Relaxed structures: amorphous SiO2/HfO2 with an oxide layer of 75% Tb and 25% Te

Each slab has the added oxide between SiO2 below and HfO2 above. Learned potentials melted, quenched and relaxed it. DFT then relaxed only its middle, for up to 12 steps.

A slab (Hf24O109Si24Tb6Te2), relaxed in r2SCAN:
165
Lattice="10.5 0 0 0 10.5 0 0 0 30" pbc="T T F"
O 2.996 5.014 5.289
O 5.246 6.572 5.629
O 5.366 3.873 5.69
Si 4.455 5.193 5.992
O 7.318 8.254 6.224
O 0.257 4.085 6.253
O 7.016 1.911 6.428
Si 1.819 4.564 6.356
O 10.146 8.079 6.578
Si 5.887 7.631 6.714
O 3.101 0.407 6.81
Si 5.922 2.995 6.95
O 2.465 3.141 6.877
O 1.563 6.036 7.02
O 4.772 8.794 6.967
Si 8.675 8.676 7.062
O 8.685 10.321 7.111
O 2.119 8.527 7.396
Si 8.118 1.306 7.462
Si 0.922 7.451 7.459
Si 3.418 9.474 7.543
Si 3.167 1.871 7.558
O 9.255 2.443 7.573
O 4.248 5.209 7.65
O 4.739 2.2 7.706
Si 10.026 3.853 7.707
O 6.521 4.073 8.041
O 9.201 5.213 8.107
O 6.17 6.789 8.088
O 8.483 7.932 8.487
Si 5.619 5.339 8.56
O 7.323 1.287 8.877
O 0.644 3.569 8.86
O 2.486 1.594 9.013
Si 9.276 6.598 9.006
O 0.328 7.123 8.952
O 3.622 9.763 9.146
Si 1.915 3.095 9.767
O 2.833 4.549 9.974
O 5.706 5.421 10.151
O 7.593 3.359 10.313
Si 7.138 1.815 10.381
O 8.501 6.021 10.355
O 5.238 8.046 10.438
Si 3.772 8.768 10.421
O 2.753 7.431 10.473
O 5.604 1.409 10.797
Si 2.807 5.84 11.053
Si 8.322 4.548 11.168
Si 5.511 6.654 11.185
O 1.513 2.84 11.333
O 9.86 4.094 11.283
O 8.091 1.067 11.492
O 3.831 9.869 11.623
Si 4.926 0.533 12.013
O 1.586 5.435 12.04
O 4.195 6.05 11.972
Si 0.703 4.039 12.148
O 8.326 8.969 12.175
O 6.656 6.874 12.305
O 7.593 4.418 12.598
Si 7.787 10.433 12.641
O 6.166 10.293 12.773
O 4.178 1.587 12.971
O 9.365 6.656 13.043
Si 8.077 7.583 12.975
O 0.247 3.844 13.69
O 8.575 0.395 13.971
O 4.519 3.989 14.144
Tb 6.134 5.402 14.08
Si 4.81 2.421 14.229
Tb 8.657 2.676 14.238
O 6.462 2.241 14.319
O 7.548 7.768 14.486
Tb 10.026 5.747 14.881
O 0.338 1.28 15.05
Te 0.105 9.746 14.977
O 8.041 4.746 15.062
O 0.542 7.654 15.403
O 4.426 1.614 15.591
O 1.743 9.638 16.097
Te 1.503 2.254 16.211
Hf 6.328 1.535 16.392
O 8.07 2.586 16.407
O 6.16 6.193 16.357
O 2.905 6.991 16.443
O 0.213 3.57 16.54
O 9.506 9.754 16.5
Si 1.698 7.998 16.558
Tb 7.489 8.155 16.64
O 6.296 10.038 16.761
Hf 7.388 4.598 16.957
O 9.028 6.334 16.96
O 5.692 3.467 17.051
O 0.931 1.418 17.843
Tb 4.525 6.489 17.955
O 0.863 8.02 18.012
O 6.281 1.491 18.527
O 3.684 1.473 18.644
O 8.665 4.427 18.571
O 3.446 4.6 18.587
O 3.497 8.405 18.562
O 8.88 8.433 18.641
Hf 10.1 10.064 18.587
O 9.043 1.259 18.719
O 0.667 4.878 18.746
O 6.256 7.959 18.726
Tb 4.999 10.003 18.666
Hf 10.198 3.033 18.755
Hf 10.006 6.521 18.769
Hf 4.923 3.146 18.976
O 6.138 5.075 18.972
O 1.163 10.091 19.824
O 1.123 2.865 20.14
Hf 2.221 4.872 20.14
Hf 2.345 8.284 20.133
Hf 2.427 1.273 20.153
Hf 7.547 1.288 20.15
Hf 7.559 8.45 20.174
Hf 7.544 4.595 20.258
O 0.986 6.753 20.288
O 8.601 6.495 20.446
O 6.426 10.1 20.354
O 6.343 2.981 20.503
O 8.941 3.03 20.611
O 3.549 6.522 20.583
O 8.958 10.033 20.572
O 3.611 3.088 20.681
O 3.583 10.06 20.672
O 2.463 1.307 22.291
O 7.714 1.307 22.28
O 2.464 4.786 22.289
O 7.715 4.784 22.281
O 2.476 8.296 22.286
O 7.727 8.296 22.276
O 4.992 1.297 22.485
O 10.244 1.298 22.486
O 4.993 4.791 22.485
O 10.244 4.791 22.487
O 5.003 8.295 22.474
O 10.255 8.294 22.477
Hf 3.876 3.045 22.777
Hf 9.127 3.043 22.77
Hf 3.888 6.544 22.768
Hf 9.14 6.542 22.763
Hf 3.887 10.045 22.77
Hf 9.14 10.044 22.762
Hf 1.218 1.295 23.877
Hf 6.471 1.296 23.869
Hf 1.219 4.79 23.876
Hf 6.471 4.791 23.869
Hf 1.226 8.293 23.87
Hf 6.477 8.294 23.861
O 7.764 3.045 24.249
O 2.522 6.543 24.24
O 7.772 6.543 24.232
O 2.522 10.046 24.242
O 7.773 10.047 24.23
O 0.07 3.043 24.3
O 2.514 3.046 24.258
O 5.323 3.045 24.298
O 0.081 6.547 24.294
O 5.332 6.548 24.29
O 0.08 10.041 24.293
O 5.333 10.042 24.291

A slab (Hf24O109Si24Tb6Te2), relaxed in r2SCAN:
165
Lattice="10.5 0 0 0 10.5 0 0 0 30" pbc="T T F"
O 10.183 8.895 5.442
O 0.717 1.18 5.665
O 9.416 6.224 5.713
O 10.373 3.712 5.791
O 7.665 4.291 6.062
Si 0.645 10.102 6.137
O 4.187 0.811 6.16
O 5.076 3.48 6.205
Si 9.2 7.764 6.208
O 2.51 2.918 6.341
O 7.568 8.087 6.261
O 2.205 9.547 6.293
Si 9.216 4.729 6.366
Si 0.905 2.618 6.467
O 4.89 8.663 6.615
Si 3.995 2.358 6.734
Si 6.223 4.49 6.81
O 5.842 6.102 6.772
Si 3.746 9.859 6.833
Si 6.169 7.696 7.07
O 10.27 10.38 7.47
O 9.73 7.758 7.742
O 9.373 4.705 7.997
O 0.59 2.769 8.087
O 6.368 3.982 8.338
O 4.166 2.169 8.354
Si 9.988 9.17 8.484
O 3.679 10.112 8.453
O 6.127 0.39 8.635
O 6.428 7.874 8.694
Si 10.389 3.931 9.009
Si 4.596 0.791 9.116
O 0.977 9.071 9.104
O 8.571 9.499 9.161
O 4.758 5.806 9.372
O 1.091 4.918 9.476
Si 5.78 4.546 9.74
Si 7.366 10.485 9.653
Si 5.848 6.907 9.872
O 8.034 1.394 10.032
O 9.567 3.457 10.298
O 6.914 5.701 10.396
O 4.391 0.94 10.686
O 1.88 7.205 10.691
Si 1.407 8.758 10.666
Si 1.107 5.782 10.849
O 5.296 3.604 10.889
O 6.833 9.786 11.033
Si 9.029 2.126 11.072
O 5.256 7.759 11.084
O 2.525 9.761 11.233
O 10.302 1.166 11.426
O 10.122 5.976 11.383
O 0.113 8.957 11.653
Si 3.613 0.222 11.93
O 1.938 4.791 11.952
Si 5.893 8.911 12.022
Tb 8.51 4.876 12.221
O 8.281 2.719 12.342
Te 9.524 10.213 12.571
O 4.742 9.811 12.674
Tb 4.16 3.566 12.758
O 3.164 1.362 12.972
O 6.67 8.189 13.224
Si 1.37 5.064 13.487
O 1.478 6.665 13.58
O 9.152 8.592 13.801
O 10.405 4.549 13.887
O 5.507 4.511 13.974
O 8.074 6.067 14
O 10.382 0.33 14.123
Si 7.88 7.665 14.181
O 2.574 4.38 14.378
O 2.134 9.071 14.386
Si 1.595 7.664 14.843
Tb 2 0.63 14.963
Tb 6.052 5.69 15.749
O 0.185 7.521 15.67
O 7.708 7.768 15.767
O 2.849 2.372 15.932
Tb 9.724 5.518 15.853
O 2.592 6.914 15.864
Tb 9.553 9.382 15.944
Si 2.725 3.954 16.028
Te 6.155 1.106 16.542
O 4.127 4.584 16.649
O 4.725 10.442 16.605
O 7.71 0.055 16.651
O 1.283 4.529 16.654
O 7.862 4.773 16.665
O 0.893 10.307 16.695
O 4.925 7.31 16.8
Si 3.41 7.274 17.172
O 2.92 8.601 18.072
O 9.809 5.989 18.327
O 9.609 8.754 18.274
O 6.188 3.447 18.438
O 2.927 6.177 18.377
O 6.187 0.901 18.46
O 9.736 3.487 18.484
O 9.687 0.726 18.632
O 2.735 3.553 18.648
O 6.235 5.94 18.605
O 2.74 0.628 18.662
Hf 7.949 4.652 18.706
O 6.264 8.891 18.67
Hf 0.922 10.078 18.665
Hf 0.933 4.569 18.76
Hf 4.516 4.615 18.804
Hf 4.461 9.922 18.77
Hf 8.009 9.914 18.905
Hf 9.758 7.296 19.898
Hf 6.25 7.347 20.026
O 1.03 8.459 19.985
Hf 2.714 2.077 20.073
Hf 9.72 2.121 20.063
Hf 6.218 2.173 20.112
Hf 2.727 7.328 20.087
O 4.39 8.46 20.228
O 0.953 3.2 20.305
O 4.498 3.217 20.345
O 7.958 3.224 20.262
O 8.082 8.434 20.296
O 1.03 5.924 20.395
O 8.08 5.941 20.407
O 0.965 0.701 20.492
O 4.575 0.656 20.457
O 7.888 0.677 20.495
O 4.431 5.919 20.482
O 2.737 7.068 22.149
O 6.242 7.065 22.147
O 2.739 1.819 22.151
O 6.238 1.816 22.151
O 9.745 1.821 22.152
O 9.749 7.071 22.15
O 2.736 4.541 22.348
O 6.238 4.539 22.344
O 9.739 4.542 22.344
O 6.239 9.789 22.345
O 9.741 9.791 22.349
O 2.74 9.791 22.35
Hf 0.99 0.406 22.637
Hf 4.489 0.405 22.636
Hf 7.989 0.403 22.636
Hf 0.988 5.658 22.633
Hf 4.486 5.653 22.629
Hf 7.987 5.653 22.632
Hf 2.735 3.068 23.736
Hf 6.236 3.067 23.736
Hf 9.739 3.07 23.736
Hf 2.74 8.317 23.736
Hf 6.239 8.315 23.734
Hf 9.742 8.319 23.738
O 0.989 1.777 24.109
O 4.487 1.772 24.109
O 7.985 1.772 24.107
O 0.989 7.025 24.11
O 4.49 7.02 24.103
O 7.99 7.022 24.103
O 0.985 4.219 24.163
O 4.487 4.213 24.157
O 7.987 4.214 24.159
O 0.991 9.467 24.166
O 4.491 9.462 24.161
O 7.987 9.463 24.162

A slab (Hf24O109Si24Tb6Te2), relaxed in r2SCAN:
165
Lattice="10.5 0 0 0 10.5 0 0 0 30" pbc="T T F"
O 1.71 0.561 5.487
O 2.025 3.406 5.614
O 8.828 3.955 5.926
O 2.77 6.049 5.877
O 9.518 6.581 5.867
O 4.935 7.755 5.99
O 2.35 8.626 5.995
O 10.242 9.147 5.961
Si 1.447 2 6.208
O 10.325 1.927 6.331
Si 1.227 9.735 6.33
O 7.623 1.511 6.435
Si 3.375 7.465 6.445
O 7.717 8.217 6.541
Si 2.111 4.739 6.591
Si 9.323 7.994 6.649
Si 8.882 2.516 6.702
Si 9.522 5.212 6.709
Si 6.15 8.318 6.961
O 0.576 4.932 7.089
O 5.924 9.937 7.054
Si 6.875 0.625 7.602
O 2.175 1.933 7.665
O 3.033 4.495 7.886
O 1.116 10.161 7.92
O 8.635 5.38 8.077
O 3.365 7.484 8.07
O 9.944 7.774 8.155
O 8.842 2.826 8.3
O 5.944 7.46 8.341
O 8.086 10.448 8.447
O 5.98 1.523 8.594
Si 1.67 0.915 8.817
Si 8.258 4.146 9.052
Si 4.543 7.228 9.16
O 6.67 3.954 9.275
O 0.118 1.27 9.357
Si 9.229 0.428 9.548
Si 3.402 4.456 9.451
Si 5.75 2.692 9.672
O 4.215 3.097 9.689
O 4.361 5.719 9.712
Si 10.053 8 9.737
O 2.563 0.694 10.133
O 9.613 9.492 10.124
O 9.008 6.989 10.411
O 9.005 4.199 10.473
O 2.175 4.368 10.495
O 4.538 8.098 10.524
O 0.955 7.917 10.606
O 8.412 1.111 10.782
O 6.091 10.061 10.757
O 6.11 2.166 11.146
Si 6.902 0.792 11.401
Si 5.626 8.71 11.577
Si 2.027 0.917 11.679
O 6.971 7.787 11.711
O 1.076 2.251 11.757
Si 1.624 3.814 11.925
Si 8.471 7.254 11.932
O 0.946 10.239 12.049
Si 9.269 4.434 12.053
Si 0.791 8.552 12.132
O 0.37 4.748 12.289
O 8.515 5.782 12.607
O 9.693 8.218 12.584
O 3.267 1.159 12.683
O 7.245 0.391 12.894
O 8.943 3.188 12.979
O 2.718 3.683 13.104
O 5.081 8.97 13.081
Tb 9.443 1.023 13.191
O 1.769 8.071 13.257
O 5.127 2.934 13.71
Si 3.574 2.414 13.766
O 7.671 8.101 14.422
Te 5.626 4.681 14.516
Hf 6.62 9.658 14.551
O 10.325 10.027 14.722
Tb 3.316 8.326 14.816
O 7.398 4.469 14.905
O 10.331 2.014 14.955
Tb 9.741 7.932 15.124
O 7.985 0.483 15.232
O 3.198 1.919 15.222
O 3.249 6.281 15.227
Tb 9.562 4.062 15.28
O 0.141 5.997 15.527
O 5.152 9.322 15.896
Te 9.768 0.639 16.218
O 4.979 4.186 16.161
O 1.598 3.879 16.505
Hf 1.9 5.857 16.562
O 1.865 8.159 16.585
O 1.282 0.488 16.794
O 8.873 3.14 17.032
O 9.081 8.807 16.978
Hf 2.39 2.19 17.095
Tb 5.263 9.724 18.113
O 3.31 0.35 18.21
O 3.221 5.783 18.207
Hf 1.831 9.34 18.221
Tb 5.143 4.519 18.286
O 7.174 5.585 18.343
O 7.21 0.34 18.381
O 10.22 5.318 18.377
O 3.836 2.78 18.538
Hf 8.586 4.092 18.673
Hf 8.539 9.281 18.803
O 10.477 10.073 18.854
O 3.669 8.486 19.034
O 1.439 2.184 19.09
O 6.65 8.323 19.056
O 6.642 3.186 19.251
O 1.326 7.721 19.408
O 9.035 2.488 19.861
Hf 3.214 6.752 19.93
Hf 3.34 1.426 19.955
Hf 7.124 1.476 20.024
Hf 10.49 6.358 20.005
Hf 7.105 6.654 20.01
O 8.939 7.72 19.976
Hf 0.043 1.167 20.061
O 5.204 0.568 20.342
O 5.149 5.833 20.321
O 1.85 0.143 20.576
O 8.659 0.072 20.567
O 8.668 5.275 20.569
O 1.741 5.446 20.604
O 3.472 1.388 22.179
O 6.972 1.395 22.184
O 10.465 1.391 22.173
O 3.48 6.636 22.174
O 6.987 6.643 22.178
O 10.471 6.637 22.169
O 3.477 4.109 22.375
O 6.976 4.115 22.381
O 10.475 4.109 22.37
O 3.479 9.361 22.366
O 6.977 9.365 22.373
O 10.473 9.364 22.363
Hf 1.726 5.222 22.656
Hf 5.227 5.227 22.663
Hf 8.729 5.23 22.66
Hf 1.724 10.476 22.652
Hf 5.227 10.479 22.664
Hf 8.725 10.483 22.658
Hf 3.472 2.638 23.766
Hf 6.974 2.645 23.77
Hf 10.472 2.639 23.762
Hf 3.478 7.89 23.757
Hf 6.982 7.892 23.762
Hf 10.477 7.891 23.753
O 1.717 1.342 24.127
O 5.22 1.345 24.14
O 8.725 1.349 24.136
O 1.726 6.594 24.122
O 5.232 6.595 24.133
O 8.736 6.599 24.135
O 1.724 3.785 24.19
O 5.221 3.788 24.195
O 8.726 3.793 24.191
O 1.728 9.036 24.177
O 5.227 9.036 24.186
O 8.73 9.043 24.184

A slab (Hf24O109Si24Tb6Te2), relaxed in r2SCAN:
165
Lattice="10.5 0 0 0 10.5 0 0 0 30" pbc="T T F"
O 8.546 9.016 5.42
O 9.991 1.163 5.617
O 8.214 6.169 5.65
O 1.482 3.083 6.045
O 9.409 3.753 6.063
O 6.736 4.058 6.246
Si 7.879 7.685 6.184
Si 9.007 10.452 6.172
O 2.165 5.665 6.329
O 6.249 7.796 6.339
O 7.59 0.715 6.388
Si 10.462 2.546 6.406
Si 8.198 4.75 6.493
O 3.49 7.952 6.632
O 4.088 3.887 6.666
Si 2.477 4.132 6.814
O 5.176 10.099 6.855
Si 4.969 8.501 7.077
Si 2.273 7.023 7.227
Si 5.566 3.624 7.294
O 0.841 7.789 7.276
Si 6.334 0.602 7.407
O 9.816 9.944 7.497
O 5.664 2.043 7.607
O 8.616 7.689 7.621
O 10.492 2.224 7.989
Si 10.016 8.405 7.998
O 8.33 4.993 8.11
O 2.137 4.033 8.398
O 5.89 4.426 8.693
O 4.992 8.235 8.666
O 6.987 0.029 8.772
O 2.608 6.528 8.752
Si 7.31 4.896 9.374
O 2.46 8.944 9.357
Si 10.413 1.63 9.466
Si 2.296 5.183 9.532
O 0.787 0.325 9.631
O 10.358 8.403 9.572
O 4.365 0.065 9.809
Si 4.031 8.941 9.799
O 8.868 1.449 9.885
Si 1.094 9.335 10.124
Si 7.527 0.626 10.162
O 7.073 6.21 10.333
O 0.586 2.633 10.518
O 7.957 3.862 10.46
O 0.95 5.207 10.45
O 3.488 5.017 10.659
O 6.309 1.487 10.798
O 3.866 2.451 10.929
Si 4.746 1.101 10.978
O 7.921 9.922 11.147
O 4.249 8.25 11.209
Si 0.705 3.918 11.431
O 1.193 9.239 11.705
Si 3.566 3.779 11.775
Si 7.176 6.466 11.943
Si 8.312 3.738 12.054
O 9.896 4.096 12.324
O 8.212 7.662 12.301
O 4.409 0.451 12.434
O 2.028 3.781 12.381
Si 7.913 9.229 12.588
O 7.657 5.091 12.744
Tb 3.736 6.76 12.661
O 7.803 2.456 12.812
O 5.878 6.722 12.813
O 4.57 4.268 12.889
O 6.459 9.557 13.288
O 1.57 6.968 13.509
Si 4.906 9.929 13.568
Tb 0.664 9.351 13.681
O 8.975 9.794 13.674
O 3.908 8.733 14.047
O 1.162 0.819 14.461
Tb 5.968 5.003 14.503
Tb 7.475 1.348 14.661
Te 0.648 6.062 14.844
O 5.099 0.407 14.921
O 4.235 6.144 14.886
O 9.991 7.567 14.95
O 9.317 2.005 15.337
Si 0.299 1.522 15.647
O 6.389 3.084 15.6
Te 3.701 1.136 16.054
O 7.219 6.804 16.138
Tb 3.822 7.819 16.083
O 1.738 6.718 16.226
Hf 8.508 8.25 16.235
O 7.373 9.826 16.188
O 1.168 2.778 16.264
O 2.884 9.972 16.387
O 0.185 0.359 16.832
O 4.997 1.022 17.499
Tb 6.537 3.159 17.772
O 5.271 5.064 17.807
O 10.425 8.187 17.794
O 5.281 8.27 17.803
O 0.101 4.912 18.008
O 7.887 4.9 18.037
O 7.692 1.227 18.072
O 2.452 1.35 18.079
O 2.631 4.882 18.08
O 2.579 8.195 18.117
Hf 1.357 9.936 18.136
Hf 1.39 3.274 18.166
O 7.857 8.312 18.173
Hf 6.585 10.023 18.177
Hf 6.592 6.499 18.26
Hf 1.282 6.528 18.412
O 10.305 2.787 19.294
O 5.009 2.983 19.43
Hf 4.041 4.825 19.511
Hf 9.171 4.775 19.52
O 10.335 10.162 19.516
Hf 3.88 1.328 19.567
Hf 8.988 1.306 19.594
Hf 4.011 8.321 19.583
Hf 9.282 8.319 19.617
O 5.104 10.116 19.64
O 5.146 6.61 19.796
O 10.373 6.605 19.874
O 2.548 3.08 20.004
O 7.896 3.083 20.035
O 7.848 6.549 19.991
O 2.601 6.554 20.032
O 2.559 10.035 19.96
O 7.788 10.012 20.002
O 3.731 1.306 21.663
O 8.983 1.308 21.672
O 3.73 4.81 21.665
O 8.98 4.811 21.672
O 3.732 8.308 21.664
O 8.982 8.307 21.671
O 1.203 1.313 21.863
O 6.455 1.315 21.863
O 1.202 4.812 21.86
O 6.454 4.814 21.863
O 1.204 8.312 21.862
O 6.456 8.314 21.865
Hf 2.317 3.064 22.148
Hf 2.318 6.562 22.148
Hf 2.319 10.062 22.149
Hf 7.569 3.064 22.155
Hf 7.57 6.563 22.157
Hf 7.571 10.064 22.156
Hf 4.982 1.312 23.249
Hf 4.983 4.812 23.249
Hf 10.235 1.312 23.255
Hf 10.235 4.812 23.254
Hf 4.983 8.312 23.25
Hf 10.235 8.312 23.254
O 3.688 3.061 23.619
O 8.939 3.064 23.628
O 3.69 6.564 23.62
O 8.94 6.564 23.631
O 3.689 10.06 23.622
O 8.941 10.06 23.629
O 0.881 3.063 23.676
O 6.129 3.063 23.677
O 0.882 6.561 23.675
O 6.129 6.562 23.677
O 0.881 10.064 23.675
O 6.129 10.065 23.676

A slab (Hf24O109Si24Tb6Te2), relaxed in r2SCAN:
165
Lattice="10.5 0 0 0 10.5 0 0 0 30" pbc="T T F"
O 1.194 2.421 5.431
O 9.444 0.815 5.791
O 1.853 4.984 5.814
O 3.773 2.955 5.856
O 1.628 7.661 5.909
Si 2.246 3.444 6.149
O 3.962 6.274 6.135
O 5.391 8.342 6.065
O 7.312 9.922 6.09
O 5.031 0.62 6.205
O 1.341 10.381 6.21
Si 0.433 1.247 6.253
O 9.752 8.802 6.379
Si 2.404 6.354 6.504
O 6.418 5.698 6.636
Si 0.856 8.887 6.647
Si 8.786 10.09 6.642
Si 5.823 9.786 6.679
Si 4.861 2.137 6.763
O 6.269 3.005 6.775
Si 5.295 6.881 6.779
Si 6.443 4.4 7.628
O 2.088 3.343 7.748
O 0.125 1.775 7.756
O 2.34 6.485 8.133
O 1.108 8.76 8.245
O 4.353 1.982 8.315
O 5.719 9.681 8.307
O 8.699 10.322 8.258
O 5.27 7.155 8.381
O 5.158 4.375 8.624
Si 0.986 2.712 8.736
O 7.704 4.504 8.659
Si 1.553 7.498 9.146
Si 5.941 8.342 9.236
Si 4.477 3.149 9.443
O 0.121 3.906 9.384
O 7.535 8.377 9.549
O 0.318 6.637 9.705
Si 8.261 9.835 9.761
O 1.442 1.695 9.876
O 3.175 3.796 10.147
O 7.239 0.481 10.298
Si 7.833 4.5 10.283
O 2.493 7.995 10.338
Si 0.121 5.185 10.37
O 5.164 8.398 10.629
O 5.305 2.426 10.689
O 7.845 2.965 10.783
O 9.128 5.208 10.919
O 9.369 9.59 10.935
O 6.664 5.397 10.971
Si 6.802 1.778 11.139
O 2.67 0.005 11.303
Si 1.633 1.234 11.388
O 1.224 4.925 11.52
Si 2.453 8.93 11.645
Si 2.576 4.064 11.656
O 0.3 0.812 12.186
O 2.282 2.489 12.189
Si 5.251 8.359 12.255
O 0.993 8.783 12.327
Si 10.194 9.784 12.342
Si 6.526 5.658 12.566
O 6.602 1.555 12.705
O 3.62 4.498 12.724
O 3.644 8.569 12.675
O 5.501 6.846 12.793
O 6.325 9.354 12.793
Tb 4.548 2.512 13.162
O 6.048 4.183 13.155
O 7.771 5.738 13.631
O 9.518 9.638 13.786
O 3.764 0.712 14.157
Tb 6.84 0.018 14.57
Te 7.105 4.155 14.782
O 5.695 2.594 15.122
O 5.003 9.005 15.083
Te 3.294 9.694 15.121
O 7.716 8.837 15.705
O 5.987 5.196 15.775
Hf 9.629 9.217 15.864
O 8.708 0.709 15.974
O 10.381 7.268 16.037
O 9.587 4.444 16.323
Tb 5.935 7.397 16.331
Tb 10.268 2.091 16.463
O 0.719 0.106 16.622
O 3.402 0.324 16.696
O 6.037 0.409 16.66
Si 9.55 6.043 16.68
Hf 4.82 1.94 16.826
O 8.024 6.584 16.825
O 3.302 3.345 16.857
O 3.822 7.436 17.117
Tb 7.662 0.291 18.073
O 6.242 2.518 18.242
O 9.112 9.004 18.174
Hf 2.139 0.25 18.346
O 9.063 2.108 18.277
O 1.134 2.186 18.367
O 9.659 5.92 18.372
O 6.444 8.675 18.379
Tb 8.006 4.031 18.515
O 1.227 8.916 18.488
Hf 2.597 3.665 18.636
O 1.84 5.574 18.605
O 6.595 5.781 18.608
Hf 2.703 7.51 18.666
Hf 8.018 7.372 18.837
O 3.725 1.705 18.931
O 3.603 9.486 19.171
O 4.185 4.073 19.812
Hf 10.328 2.071 20.038
Hf 5.33 2.268 20.037
O 4.178 7.15 20.008
Hf 5.306 8.98 20.006
Hf 10.397 9.139 20.035
O 9.447 3.95 20.134
Hf 0.297 5.613 20.07
Hf 5.425 5.613 20.144
O 9.263 0.327 20.168
O 6.2 0.379 20.249
O 9.37 7.395 20.34
O 1.331 0.394 20.355
O 1.43 3.796 20.51
O 6.657 3.83 20.529
O 1.42 7.344 20.55
O 6.692 7.39 20.579
O 0.234 2.111 22.169
O 5.484 2.11 22.17
O 0.233 5.613 22.167
O 5.483 5.613 22.169
O 0.233 9.113 22.167
O 5.482 9.11 22.168
O 2.762 2.104 22.365
O 8.011 2.105 22.365
O 2.761 5.603 22.364
O 8.012 5.603 22.366
O 2.761 9.104 22.364
O 8.011 9.104 22.364
Hf 1.648 0.354 22.653
Hf 6.898 0.353 22.652
Hf 1.649 3.854 22.652
Hf 6.899 3.855 22.654
Hf 1.649 7.354 22.651
Hf 6.899 7.354 22.653
Hf 4.234 2.103 23.755
Hf 9.485 2.105 23.754
Hf 4.234 5.603 23.754
Hf 9.485 5.604 23.753
Hf 4.234 9.102 23.752
Hf 9.484 9.104 23.753
O 0.28 0.359 24.126
O 5.53 0.356 24.125
O 0.28 3.859 24.123
O 5.529 3.858 24.125
O 0.28 7.359 24.123
O 5.529 7.359 24.126
O 3.089 0.353 24.179
O 8.339 0.354 24.177
O 3.088 3.853 24.179
O 8.339 3.854 24.181
O 3.089 7.353 24.177
O 8.34 7.354 24.178
